Relaxed structures from a DFT study of cyclo[C(CH2CH3)CH2CH2CH2CH2] adsorbed on Ru(0001)

They can include metastable forms and reference structures, such as a clean host or a free molecule. Learned potentials proposed many of the starting structures, and made any amorphous part.

A slab (C7H13Ru64), relaxed in rev-vdW-DF2 with the first 32 atoms held:
84
Lattice="10.8425 0 0 -5.4212 9.3898 0 0 0 25" pbc="T T F"
Ru 0 1.565 6
Ru 2.711 1.565 6
Ru 5.421 1.565 6
Ru 8.132 1.565 6
Ru -1.355 3.912 6
Ru 1.355 3.912 6
Ru 4.066 3.912 6
Ru 6.777 3.912 6
Ru -2.711 6.26 6
Ru 0 6.26 6
Ru 2.711 6.26 6
Ru 5.421 6.26 6
Ru -4.066 8.607 6
Ru -1.355 8.607 6
Ru 1.355 8.607 6
Ru 4.066 8.607 6
Ru 1.355 0.783 8.138
Ru 4.066 0.783 8.138
Ru 6.777 0.783 8.138
Ru 9.487 0.783 8.138
Ru 0 3.13 8.138
Ru 2.711 3.13 8.138
Ru 5.421 3.13 8.138
Ru 8.132 3.13 8.138
Ru -1.355 5.477 8.138
Ru 1.355 5.477 8.138
Ru 4.066 5.477 8.138
Ru 6.777 5.477 8.138
Ru -2.711 7.825 8.138
Ru 0 7.825 8.138
Ru 2.711 7.825 8.138
Ru 5.421 7.825 8.138
Ru 0.003 1.552 10.257
Ru 2.722 1.562 10.273
Ru 5.429 1.557 10.28
Ru 8.15 1.561 10.259
Ru -1.348 3.911 10.265
Ru 1.357 3.909 10.281
Ru 4.074 3.91 10.271
Ru 6.781 3.913 10.277
Ru 2.716 6.249 10.275
Ru -2.704 6.254 10.268
Ru 0.007 6.257 10.267
Ru 5.43 6.261 10.28
Ru -4.058 8.606 10.262
Ru -1.348 8.603 10.272
Ru 1.36 8.602 10.266
Ru 4.065 8.608 10.259
Ru 1.4 0.786 12.312
Ru 4.058 0.777 12.336
Ru 6.775 0.789 12.34
Ru 0.016 3.126 12.341
Ru 2.725 3.132 12.332
Ru 5.417 3.135 12.332
Ru 8.114 3.163 12.318
Ru -1.356 5.492 12.332
Ru 1.354 5.474 12.335
Ru 4.069 5.458 12.332
Ru 6.784 5.471 12.337
Ru -2.698 7.821 12.331
Ru -0.016 7.813 12.33
Ru 2.693 7.786 12.328
Ru 5.424 7.825 12.34
Ru 9.478 0.78 12.371
H 5.29 8.363 14.274
H 7.166 0.682 14.388
H -0.084 2.576 14.424
C 9.434 0.821 14.55
H 2.586 7.728 14.546
H 9.027 2.935 14.723
C -1 2.232 14.992
C 8.029 0.459 15.084
C 4.928 9.083 15.081
H 0.453 0.062 15.508
C 2.671 8.376 15.462
H 7.776 1.071 15.972
C 4.08 8.232 16.038
H 4.424 7.19 16.106
H 1.86 8.046 16.127
C -0.66 2.428 16.477
H -0.44 3.486 16.677
H 0.221 1.841 16.773
H 9.34 2.132 17.121
H 4.111 8.669 17.051

A slab (C7H13Ru64), relaxed in rev-vdW-DF2 with the first 32 atoms held:
84
Lattice="10.8425 0 0 -5.4212 9.3898 0 0 0 25" pbc="T T F"
Ru 0 1.565 6
Ru 2.711 1.565 6
Ru 5.421 1.565 6
Ru 8.132 1.565 6
Ru -1.355 3.912 6
Ru 1.355 3.912 6
Ru 4.066 3.912 6
Ru 6.777 3.912 6
Ru -2.711 6.26 6
Ru 0 6.26 6
Ru 2.711 6.26 6
Ru 5.421 6.26 6
Ru -4.066 8.607 6
Ru -1.355 8.607 6
Ru 1.355 8.607 6
Ru 4.066 8.607 6
Ru 1.355 0.783 8.138
Ru 4.066 0.783 8.138
Ru 6.777 0.783 8.138
Ru 9.487 0.783 8.138
Ru 0 3.13 8.138
Ru 2.711 3.13 8.138
Ru 5.421 3.13 8.138
Ru 8.132 3.13 8.138
Ru -1.355 5.477 8.138
Ru 1.355 5.477 8.138
Ru 4.066 5.477 8.138
Ru 6.777 5.477 8.138
Ru -2.711 7.825 8.138
Ru 0 7.825 8.138
Ru 2.711 7.825 8.138
Ru 5.421 7.825 8.138
Ru 0.005 1.563 10.266
Ru 2.717 1.559 10.269
Ru 5.429 1.56 10.264
Ru 8.146 1.553 10.278
Ru -1.344 3.907 10.272
Ru 1.356 3.908 10.269
Ru 4.077 3.91 10.27
Ru 6.774 3.919 10.259
Ru -2.719 6.257 10.261
Ru 0.015 6.253 10.276
Ru 2.716 6.252 10.271
Ru 5.434 6.25 10.263
Ru -4.054 8.602 10.271
Ru -1.35 8.601 10.267
Ru 1.361 8.604 10.273
Ru 4.071 8.611 10.275
Ru 1.362 0.796 12.331
Ru 4.071 0.778 12.334
Ru 6.775 0.757 12.324
Ru 9.5 0.774 12.335
Ru 0.024 3.112 12.334
Ru 2.707 3.127 12.333
Ru 5.396 3.117 12.321
Ru 8.128 3.111 12.33
Ru -1.34 5.492 12.333
Ru 1.382 5.473 12.337
Ru 4.053 5.457 12.324
Ru 0.016 7.837 12.324
Ru 2.7 7.825 12.327
Ru 5.424 7.827 12.34
Ru -2.695 7.854 12.319
Ru 6.809 5.454 12.412
H 8.07 3.197 14.278
H -1.456 5.493 14.315
H 5.196 7.589 14.381
C 7.185 5.242 14.557
H 6.42 3.2 14.993
C 7.361 3.772 14.967
C -2.306 5.818 15.005
H -2.256 6.916 15.041
H 5.099 5.286 15.139
C 5.777 7.326 15.308
H -4.15 7.932 15.324
C 6.027 5.828 15.397
H 5.118 7.673 16.119
C 8.13 3.777 16.315
C -1.964 5.133 16.35
H 8.815 2.92 16.385
H -0.879 5.012 16.476
H 6.219 5.592 16.465
H 7.419 3.688 17.15
H -2.317 5.761 17.182

A slab (C7H13Ru64), relaxed in rev-vdW-DF2 with the first 32 atoms held:
84
Lattice="10.8425 0 0 -5.4212 9.3898 0 0 0 25" pbc="T T F"
Ru 0 1.565 6
Ru 2.711 1.565 6
Ru 5.421 1.565 6
Ru 8.132 1.565 6
Ru -1.355 3.912 6
Ru 1.355 3.912 6
Ru 4.066 3.912 6
Ru 6.777 3.912 6
Ru -2.711 6.26 6
Ru 0 6.26 6
Ru 2.711 6.26 6
Ru 5.421 6.26 6
Ru -4.066 8.607 6
Ru -1.355 8.607 6
Ru 1.355 8.607 6
Ru 4.066 8.607 6
Ru 1.355 0.783 8.138
Ru 4.066 0.783 8.138
Ru 6.777 0.783 8.138
Ru 9.487 0.783 8.138
Ru 0 3.13 8.138
Ru 2.711 3.13 8.138
Ru 5.421 3.13 8.138
Ru 8.132 3.13 8.138
Ru -1.355 5.477 8.138
Ru 1.355 5.477 8.138
Ru 4.066 5.477 8.138
Ru 6.777 5.477 8.138
Ru -2.711 7.825 8.138
Ru 0 7.825 8.138
Ru 2.711 7.825 8.138
Ru 5.421 7.825 8.138
Ru 0.012 1.558 10.258
Ru 2.718 1.561 10.265
Ru 5.43 1.561 10.268
Ru 8.134 1.571 10.261
Ru -1.359 3.908 10.261
Ru 1.367 3.908 10.282
Ru 4.065 3.907 10.271
Ru 6.791 3.904 10.263
Ru -2.703 6.255 10.268
Ru 0.004 6.255 10.275
Ru 2.716 6.257 10.271
Ru 5.426 6.263 10.271
Ru -4.059 8.603 10.265
Ru -1.347 8.603 10.271
Ru 1.362 8.606 10.275
Ru 4.075 8.599 10.282
Ru 1.387 0.764 12.323
Ru 4.059 0.772 12.331
Ru 6.766 0.762 12.333
Ru 9.501 0.758 12.326
Ru 0.029 3.132 12.326
Ru 2.72 3.124 12.333
Ru 5.41 3.128 12.328
Ru -1.343 5.496 12.333
Ru 1.37 5.487 12.333
Ru 4.052 5.486 12.322
Ru 6.773 5.488 12.328
Ru -2.705 7.835 12.332
Ru 0.002 7.823 12.338
Ru 2.71 7.807 12.333
Ru 5.431 7.819 12.333
Ru 8.149 3.119 12.391
H 9.639 1.192 14.325
H -0.285 2.784 14.334
H 5.399 3.359 14.438
H 6.566 5.375 14.445
C 8.389 2.974 14.577
H 6.813 1.391 14.7
H -1.868 5.129 14.711
C -1.153 2.222 14.802
C 7.171 2.303 15.229
C -2.481 4.362 15.235
C 6.106 3.401 15.316
C 6.878 4.736 15.321
H 0.273 1.393 16.211
C -0.683 1.936 16.238
H 5.438 3.28 16.182
H 6.647 5.37 16.19
H 7.431 1.969 16.254
H -2.065 4.299 16.261
H 9.431 1.315 16.778
H -0.528 2.868 16.799

A slab (C7H13Ru64), relaxed in rev-vdW-DF2 with the first 32 atoms held:
84
Lattice="10.8425 0 0 -5.4212 9.3898 0 0 0 25" pbc="T T F"
Ru 0 1.565 6
Ru 2.711 1.565 6
Ru 5.421 1.565 6
Ru 8.132 1.565 6
Ru -1.355 3.912 6
Ru 1.355 3.912 6
Ru 4.066 3.912 6
Ru 6.777 3.912 6
Ru -2.711 6.26 6
Ru 0 6.26 6
Ru 2.711 6.26 6
Ru 5.421 6.26 6
Ru -4.066 8.607 6
Ru -1.355 8.607 6
Ru 1.355 8.607 6
Ru 4.066 8.607 6
Ru 1.355 0.783 8.138
Ru 4.066 0.783 8.138
Ru 6.777 0.783 8.138
Ru 9.487 0.783 8.138
Ru 0 3.13 8.138
Ru 2.711 3.13 8.138
Ru 5.421 3.13 8.138
Ru 8.132 3.13 8.138
Ru -1.355 5.477 8.138
Ru 1.355 5.477 8.138
Ru 4.066 5.477 8.138
Ru 6.777 5.477 8.138
Ru -2.711 7.825 8.138
Ru 0 7.825 8.138
Ru 2.711 7.825 8.138
Ru 5.421 7.825 8.138
Ru 0.008 1.561 10.271
Ru 2.717 1.561 10.268
Ru 5.426 1.563 10.275
Ru 8.143 1.563 10.274
Ru -1.354 3.905 10.27
Ru 1.363 3.91 10.26
Ru 4.072 3.905 10.266
Ru 6.782 3.918 10.264
Ru -2.716 6.249 10.267
Ru 5.443 6.247 10.268
Ru 0.016 6.258 10.265
Ru 2.71 6.258 10.267
Ru -4.061 8.603 10.276
Ru -1.349 8.609 10.274
Ru 1.361 8.603 10.27
Ru 4.074 8.61 10.275
Ru 1.358 0.803 12.331
Ru 4.075 0.796 12.335
Ru 6.783 0.777 12.331
Ru 9.485 0.799 12.338
Ru 0.015 3.116 12.328
Ru 2.689 3.114 12.328
Ru 5.417 3.115 12.332
Ru 8.133 3.108 12.327
Ru -1.33 5.465 12.33
Ru 1.365 5.475 12.321
Ru 4.044 5.466 12.32
Ru -2.696 7.835 12.338
Ru 0.032 7.843 12.317
Ru 2.692 7.837 12.32
Ru 5.405 7.826 12.336
Ru 6.793 5.512 12.427
H -1.329 5.228 14.333
H 3.806 5.411 14.341
H -2.658 7.698 14.346
H 5.172 7.464 14.424
H 5.113 3.49 14.578
C 6.843 5.93 14.611
C -2.787 6.773 15
H 7.457 3.83 15.07
C -1.473 6.023 15.124
C 5.543 6.613 15.065
H -0.597 6.685 15.12
C 4.507 5.499 15.226
C 5.311 4.198 15.421
C 6.781 4.624 15.43
H -1.449 5.415 16.044
H 3.799 5.705 16.044
H 5.717 7.107 16.045
H -2.993 7.268 15.976
H 5.022 3.647 16.329
H 7.082 4.855 16.476

A slab (C7H13Ru64), relaxed in rev-vdW-DF2 with the first 32 atoms held:
84
Lattice="10.8425 0 0 -5.4212 9.3898 0 0 0 25" pbc="T T F"
Ru 0 1.565 6
Ru 2.711 1.565 6
Ru 5.421 1.565 6
Ru 8.132 1.565 6
Ru -1.355 3.912 6
Ru 1.355 3.912 6
Ru 4.066 3.912 6
Ru 6.777 3.912 6
Ru -2.711 6.26 6
Ru 0 6.26 6
Ru 2.711 6.26 6
Ru 5.421 6.26 6
Ru -4.066 8.607 6
Ru -1.355 8.607 6
Ru 1.355 8.607 6
Ru 4.066 8.607 6
Ru 1.355 0.783 8.138
Ru 4.066 0.783 8.138
Ru 6.777 0.783 8.138
Ru 9.487 0.783 8.138
Ru 0 3.13 8.138
Ru 2.711 3.13 8.138
Ru 5.421 3.13 8.138
Ru 8.132 3.13 8.138
Ru -1.355 5.477 8.138
Ru 1.355 5.477 8.138
Ru 4.066 5.477 8.138
Ru 6.777 5.477 8.138
Ru -2.711 7.825 8.138
Ru 0 7.825 8.138
Ru 2.711 7.825 8.138
Ru 5.421 7.825 8.138
Ru 0.024 1.555 10.276
Ru 2.705 1.557 10.263
Ru 5.429 1.558 10.269
Ru 8.134 1.562 10.268
Ru -1.347 3.913 10.27
Ru 1.356 3.898 10.262
Ru 4.072 3.912 10.268
Ru 6.785 3.912 10.268
Ru -2.701 6.251 10.27
Ru 0.004 6.257 10.261
Ru 2.717 6.26 10.261
Ru 5.429 6.259 10.275
Ru -4.061 8.621 10.278
Ru -1.359 8.602 10.263
Ru 1.364 8.601 10.259
Ru 4.076 8.599 10.269
Ru 4.132 0.753 12.336
Ru 6.743 0.779 12.321
Ru 9.469 0.788 12.33
Ru 5.444 3.137 12.326
Ru 0.013 3.166 12.322
Ru 2.719 3.203 12.344
Ru 8.116 3.15 12.317
Ru 6.782 5.449 12.318
Ru -1.343 5.469 12.329
Ru 1.359 5.471 12.326
Ru 4.056 5.465 12.325
Ru -2.687 7.808 12.331
Ru 0.012 7.833 12.326
Ru 2.686 7.797 12.317
Ru 5.425 7.793 12.339
Ru 1.297 0.758 12.643
H 2.837 1.625 13.288
H 9.005 0.595 14.164
H 5.565 7.394 14.429
H -2.859 7.622 14.422
C 0.33 0.251 14.668
H -0.89 2.007 14.823
C 9.838 0.915 14.897
C 1.533 0.974 14.882
H 1.508 2.044 15.104
C 5.973 8.197 15.111
H 3.602 0.259 15.211
C -3.358 8.064 15.328
C 2.569 0.103 15.562
H -3.099 7.363 16.134
H 5.42 8.018 16.051
C 9.151 0.566 16.228
H 8.253 1.188 16.35
H 3.417 8.903 16.265
H 2.554 0.344 16.643
H 9.83 0.764 17.072
